Relaxed structures: amorphous SiO2/HfO2 with an oxide layer of 75% Al and 25% Ra

Each slab has the added oxide between SiO2 below and HfO2 above. Learned potentials melted, quenched and relaxed it. DFT then relaxed only its middle, for up to 12 steps.

A slab (Al6Hf24O107Ra2Si24), relaxed in r2SCAN:
163
Lattice="10.5 0 0 0 10.5 0 0 0 29" pbc="T T F"
O 1.267 0.123 5.422
O 0.49 7.967 5.527
O 6.557 0.323 5.617
O 2.345 2.781 5.594
O 3.813 0.568 5.734
O 9.202 10.196 5.663
O 9.549 5.747 5.915
O 5.148 8.707 6.023
Si 0.176 9.542 5.994
Si 2.338 1.19 6.052
O 1.743 5.409 6.08
O 7.135 4.186 6.24
O 4.388 4.452 6.307
Si 0.481 6.482 6.313
O 7.004 6.656 6.336
Si 5.132 10.328 6.279
Si 2.765 4.144 6.449
Si 7.849 10.387 6.548
Si 8.097 5.47 6.616
Si 6.256 7.944 6.955
Si 5.749 4.013 7.131
O 7.51 8.94 7.218
O 1.971 1.234 7.635
O 0.181 9.492 7.609
O 5.652 2.505 7.685
O 7.8 0.941 7.809
O 5.297 0.058 7.905
O 0.517 6.892 7.887
O 2.685 3.723 8.02
O 8.501 5.274 8.191
O 5.387 7.601 8.285
Si 6.307 1.23 8.456
O 5.978 4.854 8.521
Si 0.326 8.301 8.677
Si 2.272 2.344 8.765
Si 7.35 5.133 9.354
O 1.655 8.557 9.541
O 9.518 8.195 9.604
O 3.348 1.503 9.714
O 1.165 2.851 9.848
Si 5.704 7.445 9.86
O 6.404 1.64 10.03
O 7.072 6.577 10.063
O 7.616 3.938 10.425
O 4.5 6.534 10.405
O 5.699 8.876 10.642
O 2.97 4.529 10.909
Si 1.689 8.595 11.149
Si 3.167 0.92 11.226
Si 6.769 2.758 11.203
Si 1.785 3.438 11.25
Si 9.416 7.848 11.19
Si 3.391 6.009 11.389
O 9.595 6.231 11.371
O 2.318 10.046 11.494
O 2.252 7.129 11.598
O 0.228 8.644 11.828
O 4.586 0.491 11.893
O 5.473 3.535 11.888
O 8.148 8.427 11.891
O 2.386 2.114 11.996
O 0.802 4.369 12.054
Si 5.246 9.479 12.094
O 7.505 1.987 12.423
Si 10.225 5.404 12.612
O 4.218 8.44 12.738
O 4.05 5.791 12.932
Si 4.833 4.26 13.217
O 10.28 2.106 13.285
O 6.31 9.753 13.266
Al 8.759 1.357 13.489
O 9.244 4.459 13.508
Al 7.828 8.904 13.515
O 0.261 6.496 13.691
O 3.731 3.333 13.885
O 8.821 10.232 14.028
Al 3.945 7.433 14.09
O 5.99 4.629 14.26
Si 10.024 3.275 14.487
O 7.9 7.489 14.522
Ra 1.048 10.26 14.66
Ra 5.629 1.435 14.764
O 1.045 3.522 14.943
O 2.792 8.28 15.092
O 8.882 2.193 15.248
Hf 9.461 6.592 15.183
Al 2.713 3.37 15.458
O 4.947 7.125 15.506
Al 5.454 5.433 15.722
O 3.14 1.619 15.774
O 9.52 4.699 15.894
O 3.881 4.689 16.085
O 10.185 8.132 16.175
Hf 3.643 8.256 16.928
O 6.593 5.356 17.007
O 4.785 10.166 17.088
O 7.498 10.034 17.201
O 7.16 2.872 17.323
O 2.06 3.453 17.325
O 2.266 9.841 17.335
Hf 8.508 1.346 17.432
Hf 8.575 4.575 17.604
O 2.735 6.523 17.573
Hf 3.496 1.161 17.684
O 8.405 6.677 17.65
Hf 8.96 8.583 17.714
O 4.373 2.975 17.869
Al 3.521 4.662 17.886
O 10.018 10.497 17.878
O 9.717 2.783 18.084
O 5.224 8.014 18.355
O 10.411 5.119 18.665
Hf 6.445 6.451 18.795
Hf 6.134 9.925 18.768
Hf 0.952 3.315 18.894
Hf 5.99 3.026 18.985
O 4.98 5.046 18.988
Hf 1.281 6.588 18.974
O 10.441 8.165 19.008
Hf 1.116 9.878 18.96
O 5.024 1.076 19.204
O 2.009 1.314 19.238
O 7.602 1.217 19.282
O 7.546 4.667 19.434
O 2.378 4.792 19.447
O 7.563 8.402 19.378
O 2.417 8.334 19.464
O 1.161 3.036 21.046
O 6.405 6.535 21.037
O 6.408 10.031 21.045
O 6.408 3.041 21.052
O 1.153 6.54 21.05
O 1.155 10.03 21.052
O 3.685 3.034 21.245
O 8.934 3.038 21.24
O 3.679 6.535 21.238
O 8.932 6.538 21.249
O 3.682 10.033 21.24
O 8.933 10.039 21.253
Hf 2.57 1.284 21.531
Hf 7.821 1.288 21.535
Hf 2.569 4.784 21.529
Hf 7.818 4.788 21.53
Hf 2.564 8.285 21.534
Hf 7.82 8.287 21.53
Hf 5.154 3.035 22.634
Hf 10.405 3.037 22.629
Hf 5.155 6.534 22.622
Hf 10.403 6.536 22.637
Hf 5.154 10.032 22.627
Hf 10.406 10.036 22.639
O 1.198 1.287 23.002
O 6.447 1.284 23.003
O 1.198 4.788 23.002
O 6.448 4.792 23.002
O 1.197 8.287 23.012
O 6.447 8.281 22.998
O 4.007 1.283 23.058
O 9.258 1.293 23.064
O 4.007 4.786 23.055
O 9.256 4.785 23.059
O 4.007 8.285 23.054
O 9.255 8.288 23.064

A slab (Al6Hf24O107Ra2Si24), relaxed in r2SCAN:
163
Lattice="10.5 0 0 0 10.5 0 0 0 29" pbc="T T F"
O 7.506 3.908 5.162
O 10.264 2.8 5.439
O 5.923 6.235 5.352
Si 8.931 3.667 5.948
Si 6.281 4.722 5.923
O 4.933 3.802 5.995
O 3.517 6.931 5.981
O 5.306 8.948 5.994
O 1.143 0.468 6.07
O 2.437 2.69 6.076
Si 5.055 7.336 6.217
O 4.754 1.205 6.287
O 9.44 5.187 6.258
Si 0.943 2.064 6.355
O 1.452 8.335 6.476
Si 3.985 2.627 6.624
O 1.377 5.684 6.801
Si 2.263 7.018 6.984
Si 4.836 10.209 6.952
Si 1.723 9.815 7.054
O 8.547 2.899 7.331
O 6.855 5.044 7.413
O 3.308 9.922 7.38
Si 10.419 5.594 7.479
O 5.298 7.05 7.805
O 0.447 2.175 7.925
O 3.798 2.827 8.229
O 10.167 6.987 8.256
O 5.816 10.239 8.258
Si 6.586 6.3 8.397
Si 9.658 3 8.51
O 7.691 7.498 8.462
O 1.031 9.946 8.476
O 2.628 7.058 8.564
O 10.247 4.505 8.662
Si 9.081 7.56 9.303
O 9.507 9.062 9.669
Si 5.164 10.094 9.738
Si 4.245 2.54 9.783
O 6.166 2.464 9.801
O 8.936 2.529 9.905
O 6.142 5.885 9.916
O 4.146 8.854 9.897
Si 0.54 9.522 9.938
Si 2.995 7.739 9.974
O 4.356 0.914 10.147
O 2.613 2.512 10.413
O 1.598 8.395 10.525
O 4.423 4.005 10.558
Si 7.461 2.609 10.678
O 9.099 6.764 10.663
O 6.441 9.79 10.686
Si 4.883 5.485 10.853
O 3.643 6.541 10.898
O 0.341 0.175 11.033
O 7.859 1.264 11.735
O 7.484 3.867 11.696
Al 9.768 1.125 11.941
Si 2.211 2.336 11.91
O 0.463 2.543 12.008
Si 6.897 10.31 12.12
Al 9.555 6.607 12.29
O 0.213 5.34 12.364
O 5.399 5.401 12.466
O 8.063 9.403 12.731
O 2.824 1.176 12.761
O 2.289 3.771 12.87
Si 0.623 3.96 12.938
Si 7.014 4.921 12.87
O 8.027 6.139 12.989
O 5.597 0.018 13.074
O 0.125 8.004 13.265
O 2.826 8.996 13.471
Al 3.802 10.478 13.564
O 9.827 0.607 13.684
Al 9.44 9.307 13.799
Si 1.709 8.036 14.101
O 6.755 4.136 14.234
Hf 3.828 5.158 14.221
O 2.271 6.466 14.196
O 10.384 3.553 14.294
Al 9.982 1.928 14.945
O 3.945 0.634 15.2
O 4.956 6.241 15.236
O 8.819 8.755 15.296
O 3.338 3.772 15.616
O 1.238 8.574 15.577
O 8.458 2.269 15.68
Ra 6.664 0.143 15.841
O 0.936 1.592 15.792
O 8.421 6.004 15.77
Hf 7.617 4.034 16.089
Hf 2.758 1.748 16.274
Si 8.513 7.518 16.343
Ra 0.659 5.333 16.373
Al 5.463 7.195 16.618
O 5.932 3.383 16.801
O 4.438 8.581 16.752
O 7.048 7.921 16.911
O 9.798 7.603 17.383
Hf 0.666 9.13 17.451
O 9.05 4.294 17.638
O 2.29 0.164 17.83
O 5.524 5.882 17.83
Hf 4.379 4.109 17.88
O 9.741 10.448 17.856
O 2.726 5.43 17.967
O 5.47 0.407 18.101
O 2.886 2.628 18.119
Hf 4.045 9.498 18.419
O 1.96 8.144 18.711
O 7.973 2.457 19.432
O 5.163 3.191 19.411
O 0.215 2.514 19.509
Hf 9.233 4.103 19.521
O 4.99 8.155 19.509
Hf 9.341 0.874 19.577
Hf 2.071 1.421 19.631
Hf 2.227 6.358 19.601
Hf 6.039 1.471 19.694
Hf 5.854 6.43 19.736
O 0.548 5.319 20.008
O 3.919 0.417 20.119
O 7.613 5.323 20.11
O 4.094 5.528 20.149
O 0.677 0.046 20.156
O 7.575 0.061 20.178
O 2.332 1.367 21.806
O 5.833 1.371 21.806
O 9.333 1.366 21.808
O 2.331 6.614 21.79
O 5.829 6.618 21.79
O 9.335 6.615 21.794
O 2.332 4.085 21.991
O 5.834 4.09 21.993
O 9.336 4.085 21.989
O 2.331 9.34 21.998
O 5.833 9.343 22.001
O 9.331 9.339 21.997
Hf 0.584 5.202 22.272
Hf 4.082 5.201 22.272
Hf 7.586 5.201 22.27
Hf 0.582 10.454 22.289
Hf 4.082 10.454 22.288
Hf 7.583 10.455 22.291
Hf 2.333 2.617 23.389
Hf 5.834 2.619 23.388
Hf 9.335 2.619 23.388
Hf 2.331 7.86 23.38
Hf 5.831 7.861 23.38
Hf 9.332 7.863 23.381
O 0.585 6.565 23.749
O 4.081 6.564 23.747
O 7.58 6.567 23.743
O 0.586 1.32 23.765
O 4.083 1.319 23.764
O 7.583 1.322 23.765
O 0.583 3.764 23.807
O 4.082 3.762 23.805
O 7.586 3.764 23.803
O 0.58 9.007 23.811
O 4.08 9.005 23.809
O 7.583 9.007 23.812

A slab (Al6Hf24O107Ra2Si24), relaxed in r2SCAN:
163
Lattice="10.5 0 0 0 10.5 0 0 0 29" pbc="T T F"
O 0.204 5.249 5.33
O 2.096 7.242 5.463
O 9.776 2.42 5.585
O 7.091 1.838 5.731
O 10 7.893 5.686
O 7.37 8.236 5.668
O 4.869 7.239 5.799
O 8.949 10.359 5.794
Si 0.604 6.722 5.951
Si 8.625 1.405 6.217
Si 10.411 3.842 6.167
O 4.255 3.054 6.335
Si 3.409 7.758 6.308
Si 8.78 8.806 6.267
O 3.461 9.398 6.333
Si 6.324 7.329 6.521
Si 5.748 2.313 6.618
O 1.421 3.504 6.75
O 7.015 5.874 6.71
O 5.224 0.851 7.139
O 9.135 4.276 7.08
O 2.651 1.291 7.326
Si 2.862 2.906 7.257
Si 3.783 0.12 7.364
O 6.499 3.457 7.49
Si 7.624 4.631 7.534
O 0.657 6.54 7.568
O 3.221 7.095 7.786
O 8.755 1.414 7.86
O 8.639 8.682 7.915
O 6.136 8.044 7.985
Si 1.826 6.92 8.61
O 3.176 3.6 8.715
O 3.758 9.966 8.825
Si 7.291 8.768 8.875
O 7.843 4.937 9.098
O 7.026 10.352 9.123
Si 8.177 1.055 9.31
O 1.678 8.318 9.409
O 1.757 5.602 9.602
O 7.446 2.359 9.903
Si 2.595 9.58 9.898
Si 2.205 4.062 9.965
O 1.605 0.328 10.143
O 9.543 0.917 10.2
O 1.044 2.894 10.284
Si 7.536 3.901 10.339
O 7.799 8.206 10.274
Si 0.52 1.374 10.73
O 6.194 4.08 11.258
O 3.089 4.228 11.31
O 3.33 9.275 11.292
O 8.768 4.27 11.351
O 3.939 6.783 11.685
Si 7.306 8.101 11.806
O 5.796 8.647 11.826
O 7.371 6.506 12.009
Si 4.264 8.294 12.171
O 0.46 1.043 12.358
Si 3.387 5.424 12.368
Si 8.415 5.389 12.468
O 0.927 8.281 12.497
Si 5.987 3.941 12.874
O 1.948 5.806 13.047
O 9.828 6.008 12.96
O 8.187 8.778 12.956
Al 1.162 9.929 13.117
O 4.666 4.867 13.253
Si 0.737 6.878 13.262
O 5.809 2.531 13.559
O 7.417 4.602 13.553
O 2.638 0.085 13.69
O 8.309 1.198 13.692
O 4.057 8.46 13.765
Al 9.992 1.259 13.996
O 10.464 10.085 14.408
Si 3.671 9.829 14.66
Hf 6.739 1.251 14.824
O 0.476 7.261 14.83
Hf 8.89 8.732 14.805
O 5.023 0.126 14.983
O 0.093 2.379 15.17
O 3.287 6.216 15.546
O 8.165 7.136 15.536
Ra 9.446 4.908 15.691
Ra 5.683 5.892 15.792
O 7.753 9.951 15.898
O 2.794 9.327 15.975
O 7.388 2.554 16.137
Hf 1.953 7.191 16.37
Al 0.624 2.428 16.814
O 2.095 3.355 17.118
O 5.111 3.556 17.446
O 1.066 5.732 17.415
O 0.501 8.538 17.527
Al 3.6 2.664 17.627
Al 7.63 9.96 17.672
O 3.619 0.938 17.801
O 0.888 0.971 17.769
O 9.867 3.344 17.798
O 6.263 0.585 17.942
O 5.894 7.677 17.931
Hf 2.199 9.863 17.955
O 8.739 0.763 18.119
Hf 7.348 2.362 18.121
O 2.939 7.896 18.055
O 7.321 4.354 18.623
O 8.329 8.665 18.682
Hf 1.965 4.677 18.901
Al 7.282 7.22 18.939
O 8.801 6.321 19.149
O 3.674 5.775 19.215
Hf 10.234 7.869 19.205
O 3.443 3.239 19.321
Hf 4.875 0.601 19.449
Hf 10.167 1.201 19.424
Hf 5.23 4.371 19.358
Hf 4.45 7.808 19.363
Hf 9.286 4.318 19.539
O 3.408 9.685 19.612
O 0.559 9.742 19.832
O 5.925 2.452 19.863
O 8.59 2.503 19.916
O 0.732 2.97 19.89
O 0.741 6.043 19.923
O 6.102 6.289 19.964
O 5.92 9.476 19.962
O 4.772 0.895 21.554
O 10.023 0.897 21.553
O 4.772 4.396 21.555
O 10.023 4.395 21.55
O 4.772 7.895 21.552
O 10.022 7.901 21.552
O 2.051 0.9 21.747
O 2.051 4.399 21.749
O 7.299 4.392 21.749
O 2.05 7.901 21.744
O 7.301 0.893 21.752
O 7.3 7.897 21.75
Hf 0.937 2.649 22.035
Hf 6.185 2.643 22.038
Hf 6.186 6.144 22.037
Hf 0.936 6.15 22.032
Hf 0.933 9.65 22.033
Hf 6.186 9.645 22.038
Hf 3.52 0.897 23.139
Hf 8.774 0.894 23.14
Hf 3.522 4.397 23.14
Hf 8.773 4.394 23.136
Hf 3.52 7.898 23.135
Hf 8.773 7.897 23.138
O 4.817 2.645 23.512
O 10.068 2.648 23.508
O 4.819 6.149 23.512
O 10.069 6.149 23.506
O 4.811 9.645 23.506
O 10.064 9.65 23.508
O 2.375 2.649 23.564
O 7.626 2.646 23.566
O 7.628 6.144 23.561
O 2.376 6.15 23.559
O 2.369 9.649 23.563
O 7.621 9.646 23.571

A slab (Al6Hf24O107Ra2Si24), relaxed in r2SCAN:
163
Lattice="10.5 0 0 0 10.5 0 0 0 29" pbc="T T F"
O 7.592 0.254 5.271
O 5.003 0.852 5.262
O 8.409 8.034 5.277
O 2.281 0.068 5.548
O 10.147 10.115 5.497
O 7.334 5.437 5.649
O 4.732 4.597 5.711
O 6.743 2.852 5.817
Si 8.635 9.6 5.799
Si 6.46 1.243 5.932
O 3.147 2.494 6.015
O 2.041 4.934 5.985
Si 3.574 0.929 6.06
O 9.927 5.965 6.082
Si 8.407 6.592 6.107
Si 6.264 4.363 6.267
Si 3.355 4.049 6.4
Si 0.918 10.482 6.446
Si 0.693 5.272 6.853
O 0.814 1.424 7.168
O 8.428 9.501 7.408
O 3.861 0.274 7.536
O 6.341 0.931 7.524
O 0.218 3.897 7.518
O 7.872 6.981 7.599
O 0.94 9.397 7.65
O 5.873 8.886 7.715
O 6.105 4.55 7.899
O 3.555 4.084 8.026
O 1.153 6.205 8.081
Si 7.405 8.448 8.104
Si 5.293 10.36 8.177
Si 0.314 2.493 8.259
O 9.287 2.164 8.652
Si 4.897 4.13 8.939
Si 1.712 9.007 9.05
O 3.132 8.086 9.174
O 1.289 2.724 9.532
O 4.596 5.595 9.655
Si 0.745 6.526 9.671
O 7.605 8.025 9.652
O 0.593 8.123 9.776
O 5.223 10.39 9.764
O 5.04 2.894 9.916
Si 8.61 2.948 9.941
O 8.027 4.462 9.902
O 1.827 10.327 9.975
Al 8.102 6.338 10.114
Si 3.591 6.777 10.137
O 9.867 6.032 10.303
O 2.119 6.156 10.545
O 7.415 2.064 10.562
O 9.787 2.733 11.113
Si 0.936 2.801 11.117
Si 5.998 2.52 11.189
O 4.437 7.26 11.447
Si 5.114 10.27 11.372
Si 2.072 0.05 11.566
O 7.124 6.521 11.668
O 1.758 1.612 11.83
O 3.586 10.062 11.832
O 6.099 9.107 11.91
O 5.496 1.209 11.965
O 1.226 4.085 11.999
Si 5.92 7.505 12.079
O 5.987 3.728 12.233
O 1.135 9.799 12.643
Ra 8.802 4.542 12.917
Al 1.917 5.115 13.187
O 3.513 4.744 13.624
Al 5.04 3.962 13.711
O 5.69 7.35 13.801
O 2.787 8.142 13.801
O 0.524 5.759 13.957
Si 1.478 9.075 14.068
O 5.158 10.06 14.439
Al 4.338 8.51 14.536
O 5.316 2.425 14.554
O 6.375 4.894 14.59
O 0.11 8.411 14.597
O 8.242 6.738 14.664
Si 6.676 6.485 14.959
Al 10.048 6.823 14.975
Si 5.508 0.915 15.229
O 1.898 10.089 15.317
O 7.088 1.201 15.691
O 8.838 3.91 15.723
Hf 6.947 3.21 16.039
O 3.823 8.178 16.204
O 6.052 6.902 16.374
O 4.632 0.906 16.582
O 10.248 6.342 16.637
Al 2.475 9.201 16.718
Ra 9.895 0.658 16.815
O 5.288 3.922 16.828
Hf 9.528 4.507 17.587
O 1.056 8.756 17.67
O 7.861 3.015 17.879
Hf 4.734 7.324 17.892
O 3.117 5.988 18.026
O 2.928 2.449 18.145
O 8.274 6.035 18.142
O 8.738 9.176 18.091
O 3.389 9.632 18.209
O 0.193 3.027 18.324
Hf 4.135 4.153 18.347
Hf 9.918 7.518 18.359
Hf 4.378 0.957 18.522
O 6.253 0.475 18.989
O 0.222 5.596 18.971
O 5.412 5.635 18.998
O 6.106 8.091 19.118
O 0.737 0.558 19.308
O 5.267 2.769 19.364
Hf 1.561 2.336 19.612
Hf 7.507 9.505 19.607
Hf 7.207 2.393 19.694
Hf 1.941 6.152 19.749
Hf 1.869 9.443 19.667
Hf 7.171 6.106 19.75
O 0.637 7.855 19.97
O 2.779 4.257 20.125
O 3.212 7.753 20.139
O 3.135 0.759 20.211
O 8.406 0.811 20.221
O 8.039 4.256 20.209
O 8.45 7.689 20.218
O 1.892 2.505 21.832
O 7.141 2.508 21.843
O 1.889 6.009 21.836
O 7.137 6.011 21.849
O 1.888 9.5 21.832
O 7.135 9.504 21.845
O 4.421 2.504 22.033
O 9.668 2.506 22.037
O 4.419 6.004 22.03
O 9.665 6.006 22.037
O 4.417 9.502 22.038
O 9.664 9.501 22.041
Hf 3.307 0.753 22.315
Hf 8.556 0.754 22.327
Hf 3.305 4.253 22.315
Hf 8.553 4.254 22.33
Hf 3.302 7.752 22.318
Hf 8.55 7.754 22.331
Hf 0.646 2.502 23.421
Hf 5.89 2.503 23.427
Hf 0.64 6.003 23.423
Hf 5.885 6.003 23.43
Hf 0.644 9.5 23.422
Hf 5.889 9.502 23.43
O 1.939 0.75 23.786
O 4.744 0.754 23.849
O 7.186 0.755 23.798
O 9.999 0.754 23.85
O 1.939 4.249 23.789
O 4.742 4.256 23.847
O 7.185 4.251 23.804
O 4.742 7.75 23.849
O 1.939 7.755 23.796
O 7.185 7.758 23.81
O 9.998 4.256 23.851
O 9.996 7.751 23.854

A slab (Al6Hf24O107Ra2Si24), relaxed in r2SCAN:
163
Lattice="10.5 0 0 0 10.5 0 0 0 29" pbc="T T F"
O 1.678 7.81 5.127
O 2.26 10.498 5.36
O 1.025 2.388 5.569
O 1.518 5.007 5.625
O 9.948 6.637 5.592
O 4.038 8.484 5.779
O 7.526 5.428 5.898
Si 1.042 6.544 5.908
Si 2.509 8.99 5.885
Si 2.102 1.363 6.235
O 3.497 2.172 6.225
O 5.747 3.474 6.3
Si 0.705 3.779 6.344
O 9.637 4.157 6.318
O 5.216 6.1 6.26
O 5.687 0.768 6.385
Si 9.001 5.64 6.446
Si 6.244 4.941 6.745
Si 4.978 2.168 6.839
Si 4.938 7.596 6.787
O 6.199 8.6 7.059
O 2.074 9.091 7.437
O 1.365 6.654 7.507
Si 6.011 10.142 7.526
O 1.629 1.094 7.783
O 0.963 3.523 7.946
O 8.922 6.267 7.938
O 7.383 0.137 8.194
O 9.574 1.588 8.243
O 4.189 7.248 8.155
O 6.573 4.87 8.352
Si 1.471 7.997 8.433
O 4.911 2.234 8.482
Si 0.591 2.062 8.587
O 4.709 10.22 8.552
O 10.448 8.305 8.86
Si 8.236 1.189 9.062
Si 9.278 7.226 9.203
O 7.573 2.62 9.399
Si 4.67 1.02 9.533
Si 6.748 3.971 9.7
Si 3.791 7.212 9.741
O 2.261 7.727 9.787
O 8.102 8.183 9.85
O 3.256 1.115 10.233
O 0.883 2.144 10.167
O 3.879 5.734 10.333
O 8.722 0.298 10.351
O 5.365 3.621 10.43
O 9.751 6.206 10.384
O 5.851 0.906 10.625
O 7.504 4.933 10.753
O 4.48 8.238 10.816
Si 8.395 9.341 10.987
Si 2.223 2.04 11.073
Si 4.24 4.431 11.242
O 2.909 3.496 11.353
Si 8.845 5.398 11.473
O 9.649 8.757 11.888
O 7.122 9.604 11.982
Si 6.184 0.466 12.164
O 9.62 4.205 12.197
O 1.949 1.225 12.412
Si 4.299 8.642 12.364
O 4.889 4.832 12.638
O 4.649 10.256 12.568
O 8.514 6.544 12.68
Si 9.8 7.532 12.95
O 2.754 8.861 13.046
O 0.519 6.372 13.085
O 6.585 1.499 13.241
Al 2.99 0.239 13.337
O 5.177 7.743 13.311
Al 10.435 4.698 13.63
Al 4.979 6.083 13.823
O 3.146 6.129 14.07
O 1.388 3.987 14.379
O 10.209 8.229 14.374
Hf 1.708 7.655 14.48
O 3.166 0.832 14.876
Si 2.599 4.888 15.001
O 9.528 4.394 15.104
O 6.009 5.907 15.145
Ra 6.778 3.4 15.278
O 3.698 3.85 15.448
Ra 7.247 8.152 15.595
Al 3.434 2.148 15.917
O 2.334 8.694 15.903
O 1.833 5.908 16.088
Hf 0.182 3.385 16.378
O 5.27 9.616 16.538
O 4.971 1.877 16.675
Al 3.76 8.884 16.838
O 9.353 2.115 16.921
O 1.89 2.197 16.905
O 3.823 7.393 17.853
O 0.453 4.624 17.952
O 6.609 7.471 18.024
Hf 5.415 0.584 18.057
O 7.346 10.044 18.127
O 6.559 4.87 18.222
Hf 2.11 6.061 18.215
O 3.386 9.982 18.191
O 3.769 4.992 18.37
Al 5.371 6.237 18.445
O 0.15 10.482 18.374
Hf 8.733 0.974 18.559
Hf 1.984 0.962 18.675
O 6.857 1.968 18.762
O 3.915 1.808 19.119
O 1.661 7.701 19.295
O 9.02 7.825 19.455
Hf 7.13 8.536 19.564
O 9.126 2.565 19.678
Hf 7.174 3.782 19.681
O 1.55 2.535 19.779
Hf 3.525 3.601 19.845
Hf 3.701 8.63 19.829
Hf 0.033 8.978 19.803
Hf 0.013 3.95 19.869
O 5.171 7.25 20.03
O 5.321 9.916 20.026
O 1.873 5.05 20.177
O 8.815 4.976 20.301
O 1.925 10.127 20.311
O 8.879 10.269 20.29
O 5.322 4.358 20.388
O 0.089 3.684 21.93
O 3.586 3.683 21.927
O 7.089 3.683 21.928
O 0.089 8.938 21.914
O 3.588 8.933 21.916
O 7.085 8.935 21.916
O 0.087 0.964 22.112
O 3.587 0.959 22.11
O 7.088 0.96 22.114
O 0.088 6.21 22.11
O 3.588 6.207 22.121
O 7.089 6.207 22.12
Hf 1.837 5.092 22.411
Hf 5.338 5.093 22.412
Hf 8.838 5.092 22.412
Hf 1.837 10.345 22.398
Hf 5.336 10.343 22.396
Hf 8.838 10.346 22.397
Hf 0.088 2.426 23.51
Hf 3.588 2.425 23.506
Hf 7.088 2.425 23.508
Hf 0.089 7.68 23.497
Hf 3.588 7.681 23.503
Hf 7.089 7.682 23.502
O 1.837 1.276 23.928
O 5.336 1.276 23.926
O 8.838 1.276 23.93
O 1.839 3.719 23.883
O 5.336 3.718 23.881
O 8.837 3.718 23.884
O 1.833 6.531 23.932
O 5.338 6.532 23.935
O 8.841 6.532 23.932
O 1.837 8.971 23.868
O 5.336 8.972 23.869
O 8.834 8.971 23.866

A slab (Al6Hf24O107Ra2Si24), relaxed in r2SCAN:
163
Lattice="10.5 0 0 0 10.5 0 0 0 29" pbc="T T F"
O 0.426 2.668 5.242
O 5.72 2.302 5.308
O 3.056 2.138 5.365
O 8.345 2.953 5.395
O 6.562 4.777 5.873
Si 6.883 3.196 6.003
Si 9.728 3.36 6.103
Si 4.426 1.811 6.156
Si 1.737 2.535 6.198
O 10.031 4.957 6.228
O 4.343 6.039 6.197
O 3.531 8.483 6.276
O 1.696 6.511 6.376
O 4.562 0.267 6.532
Si 3.181 6.99 6.778
Si 5.746 5.693 6.922
O 1.871 3.975 6.967
Si 0.891 5.282 7.068
O 1.403 1.349 7.275
O 6.633 6.939 7.41
Si 4.098 9.515 7.399
O 4.299 2.592 7.579
O 6.863 2.815 7.598
O 9.836 2.84 7.657
O 9.449 0.381 8.132
Si 0.095 1.511 8.23
O 5.412 4.876 8.283
O 5.341 8.984 8.288
Si 5.512 3.273 8.398
O 3.284 7.019 8.412
O 7.892 8.933 8.46
O 0.522 5.616 8.607
Si 6.588 8.017 8.614
O 2.936 9.624 8.55
Si 8.316 10.319 9.103
O 6.931 0.653 9.169
O 0.94 8.092 9.274
Si 2.571 8.227 9.32
Si 0.139 6.737 9.675
O 0.492 1.809 9.78
O 5.689 2.725 9.927
O 9.037 6.9 9.892
O 6.536 7.351 10.049
Si 5.957 1.162 10.343
O 4.47 0.531 10.454
O 8.873 10.231 10.641
O 3.043 8.132 10.864
Si 7.816 6.942 11.026
O 0.805 6.258 11.084
Si 1.085 1.996 11.269
O 2.115 3.264 11.386
O 2.002 0.677 11.604
O 6.71 0.633 11.724
O 4.46 4.545 11.677
Si 3.616 0.588 11.846
O 6.859 5.733 11.755
O 7.744 8.344 11.978
Si 7.917 10.051 11.951
Si 3.421 3.481 12.35
O 8.986 6.221 12.253
O 10.384 2.261 12.352
Si 3.493 8.198 12.433
Si 5.369 5.604 12.482
Si 0.083 6.553 12.473
O 4.058 1.986 12.575
O 4.688 7.075 12.644
O 4.002 9.741 12.662
O 10.486 8.102 12.98
Al 7.778 5.431 13.474
O 8.466 10.022 13.451
O 2.464 7.89 13.619
O 3.06 4.172 13.748
O 0.588 5.73 13.703
Al 8.797 8.28 13.664
Si 9.824 2.746 13.82
O 8.755 3.983 13.767
O 6.009 5.086 13.886
Al 1.586 4.619 14.482
O 7.88 6.952 14.487
Al 1.036 8.364 14.632
O 9.107 1.604 14.681
O 0.637 3.147 14.773
O 9.677 8.486 15.243
O 1.119 10.087 15.198
Hf 9.688 0.048 15.852
Ra 4.453 6.63 15.869
O 1.812 5.093 16.102
O 1.712 7.862 16.274
Ra 8.019 3.415 16.524
Hf 8.081 7.715 16.547
O 6.166 8.569 16.793
Al 1.841 9.692 16.85
Hf 1.42 2.96 16.939
O 8.275 9.761 16.99
O 2.388 0.994 17.086
O 10.193 1.676 17.079
O 7.063 6.048 17.102
O 3.241 3.561 17.46
O 9.827 7.147 17.589
O 0.019 4.362 17.74
Hf 1.141 6.25 17.675
O 0.235 9.816 17.761
O 3.185 9.35 18
O 6.664 1.018 18.267
O 3.145 6.26 18.335
O 6.611 3.981 18.516
Hf 6.521 9.462 18.523
O 7.896 7.918 18.904
Hf 3.173 0.885 18.958
Hf 10.302 1.135 19.048
O 1.489 2.463 19.036
Hf 6.77 6.003 19.076
O 5.359 7.668 19.176
Hf 9.926 8.53 19.164
Hf 3.281 4.25 19.267
O 1.263 7.701 19.301
O 9.008 2.631 19.376
Hf 3.402 8.02 19.436
O 4.456 2.424 19.526
Al 10.046 4.156 19.515
Hf 6.49 2.419 19.571
O 4.804 10.248 19.74
O 8.844 10.296 19.718
O 1.505 0.065 19.841
O 1.307 4.998 19.759
O 8.624 5.301 19.805
O 4.96 5.199 19.875
O 3.221 3.779 21.405
O 6.729 3.777 21.408
O 10.219 3.779 21.408
O 3.22 9.031 21.398
O 6.724 9.026 21.4
O 10.219 9.03 21.397
O 3.223 1.057 21.594
O 6.722 1.054 21.589
O 10.219 1.057 21.592
O 3.219 6.303 21.601
O 6.722 6.303 21.601
O 10.217 6.304 21.6
Hf 1.467 5.19 21.891
Hf 4.97 5.191 21.892
Hf 8.469 5.186 21.895
Hf 1.469 10.443 21.878
Hf 4.971 10.44 21.882
Hf 8.47 10.437 21.878
Hf 3.222 2.526 22.987
Hf 6.723 2.519 22.987
Hf 10.219 2.522 22.988
Hf 3.217 7.779 22.984
Hf 6.72 7.776 22.987
Hf 10.218 7.778 22.984
O 1.47 1.375 23.407
O 4.974 1.375 23.41
O 8.468 1.37 23.408
O 1.471 3.816 23.362
O 4.969 3.817 23.362
O 8.471 3.814 23.37
O 1.467 6.629 23.415
O 4.969 6.631 23.414
O 8.467 6.627 23.417
O 1.466 9.07 23.35
O 4.966 9.071 23.356
O 8.47 9.069 23.356
